Relaxed crystal structures

Th2BeSiB2 (Imm2), relaxed in r2SCAN:
{"group": "Imm2", "cell": {"a": 3.617, "b": 8.613, "c": 6.318}, "sites": [["Th", "4d", 0, 0.2465, 0], ["Be", "2a", 0, 0, 0.3096], ["Si", "2a", 0, 0, 0.6744], ["B", "2b", 0, 0.5, 0.3622], ["B", "2b", 0, 0.5, 0.6477]]}

ThBi (Pm-3m), relaxed in LDA:
{"group": "Pm-3m", "cell": {"a": 3.86}, "sites": [["Th", "1a", 0, 0, 0], ["Bi", "1b", 0.5, 0.5, 0.5]]}

ThAs2 (P4/nmm), relaxed in LDA:
{"group": "P4/nmm", "origin": 2, "cell": {"a": 4.052, "c": 8.359}, "sites": [["Th", "2c", 0.25, 0.25, 0.283], ["As", "2a", 0.75, 0.25, 0], ["As", "2c", 0.25, 0.25, 0.6406]]}

ThBeB (P63/mmc), relaxed in r2SCAN:
{"group": "P6_3/mmc", "cell": {"a": 3.644, "c": 8.109}, "sites": [["Th", "2a", 0, 0, 0], ["Be", "2c", "1/3", "2/3", 0.25], ["B", "2d", "1/3", "2/3", 0.75]]}

ThRu (Pm-3m), relaxed in LDA:
{"group": "Pm-3m", "cell": {"a": 3.478}, "sites": [["Th", "1a", 0, 0, 0], ["Ru", "1b", 0.5, 0.5, 0.5]]}
